Relaxed surfaces of Fe3Pt (Pm-3m)

Miller indices refer to the conventional cell with roughly a = 3.7 Å. A slab's termination, or an adsorbate's site, needn't be the most stable one. Unless it was free, the lattice is the bulk crystal's, which may come from another functional.

A (111) slab (12 Fe and 4 Pt atoms, net moment 38.5 μB), relaxed in r2SCAN:
16
Lattice="5.2974 0 0 2.6487 4.5877 0 0 0 20.708" pbc="T T F"
Fe 1.314 0.758 7.095
Fe 3.984 0.758 7.095
Fe 2.649 3.071 7.095
Pt 5.297 3.058 7.152
Pt 2.649 1.529 9.237
Fe 5.297 1.504 9.277
Fe 3.952 3.836 9.277
Fe 6.643 3.836 9.277
Fe 2.649 0.025 11.431
Fe 1.346 2.281 11.431
Fe 3.952 2.281 11.431
Pt 0 0 11.471
Fe 1.335 0.771 13.613
Fe 3.962 0.771 13.613
Fe 2.649 3.046 13.613
Pt 5.297 3.058 13.556

A (111) slab with O added as an adsorbate (36 Fe, 1 O and 12 Pt atoms, net moment 115.2 μB), relaxed in r2SCAN with the first 24 atoms held:
49
Lattice="7.9461 4.5877 0 0 9.1754 0 0 0 20.708" pbc="T T F"
Fe 1.314 0.758 5.845
Fe 2.649 3.071 5.845
Fe 1.335 5.346 5.845
Fe 3.962 5.346 5.845
Fe 6.633 5.346 5.845
Fe 0 7.659 5.845
Fe 5.297 7.659 5.845
Fe 3.984 9.934 5.845
Fe 6.611 9.934 5.845
Pt 0 3.058 5.902
Pt 5.297 3.058 5.902
Pt 2.649 7.646 5.902
Fe 0 1.504 8.027
Pt 2.649 1.529 7.987
Fe 1.346 3.836 8.027
Fe 3.952 3.836 8.027
Fe 6.643 3.836 8.027
Pt 0 6.117 7.987
Fe 2.649 6.092 8.027
Pt 5.297 6.117 7.987
Fe 1.303 8.423 8.027
Fe 3.995 8.423 8.027
Fe 6.6 8.423 8.027
Fe 5.297 10.68 8.027
Pt 0.016 0.009 10.226
Fe 1.352 2.278 10.2
Fe 3.945 2.278 10.2
Pt 2.649 4.569 10.226
Fe 5.3 4.615 10.158
Fe 1.302 6.866 10.158
Fe 3.995 6.866 10.158
Fe 6.597 6.87 10.158
Fe 2.649 9.207 10.2
Pt 5.281 9.185 10.226
Fe 7.944 9.202 10.158
Fe 6.646 11.458 10.158
Pt 5.352 3.09 12.271
Fe 1.298 5.336 12.33
Fe 4 5.336 12.33
Fe 6.622 5.384 12.33
Fe 0.027 7.631 12.33
Pt 2.649 7.583 12.271
Fe 5.27 7.631 12.33
Pt 7.891 7.678 12.271
Fe 6.621 9.971 12.33
Fe 1.284 0.741 12.421
Fe 2.649 3.105 12.421
Fe 4.013 9.917 12.421
O 2.649 1.53 13.452

A (111) slab (36 Fe and 12 Pt atoms, net moment 114.8 μB), relaxed in r2SCAN with the first 24 atoms held:
48
Lattice="7.9461 4.5877 0 0 9.1754 0 0 0 20.708" pbc="T T F"
Fe 1.314 0.758 5.845
Fe 2.649 3.071 5.845
Fe 1.335 5.346 5.845
Fe 3.962 5.346 5.845
Fe 6.633 5.346 5.845
Fe 0 7.659 5.845
Fe 5.297 7.659 5.845
Fe 3.984 9.934 5.845
Fe 6.611 9.934 5.845
Pt 0 3.058 5.902
Pt 5.297 3.058 5.902
Pt 2.649 7.646 5.902
Fe 0 1.504 8.027
Pt 2.649 1.529 7.987
Fe 1.346 3.836 8.027
Fe 3.952 3.836 8.027
Fe 6.643 3.836 8.027
Pt 0 6.117 7.987
Fe 2.649 6.092 8.027
Pt 5.297 6.117 7.987
Fe 1.303 8.423 8.027
Fe 3.995 8.423 8.027
Fe 6.6 8.423 8.027
Fe 5.297 10.68 8.027
Pt 0.001 0.001 10.218
Fe 1.346 2.281 10.185
Fe 3.952 2.281 10.185
Pt 2.649 4.586 10.218
Fe 5.299 4.612 10.177
Fe 1.304 6.868 10.177
Fe 3.993 6.868 10.177
Fe 6.6 6.871 10.177
Fe 2.649 9.2 10.185
Pt 5.296 9.176 10.218
Fe 7.945 9.2 10.177
Fe 6.643 11.458 10.177
Pt 5.307 3.064 12.303
Pt 2.649 7.635 12.303
Pt 7.937 7.652 12.303
Fe 1.34 0.774 12.361
Fe 2.649 3.041 12.361
Fe 1.308 5.349 12.358
Fe 3.989 5.349 12.358
Fe 6.616 5.368 12.358
Fe 0.011 7.634 12.358
Fe 5.286 7.634 12.358
Fe 3.958 9.949 12.361
Fe 6.627 9.956 12.358
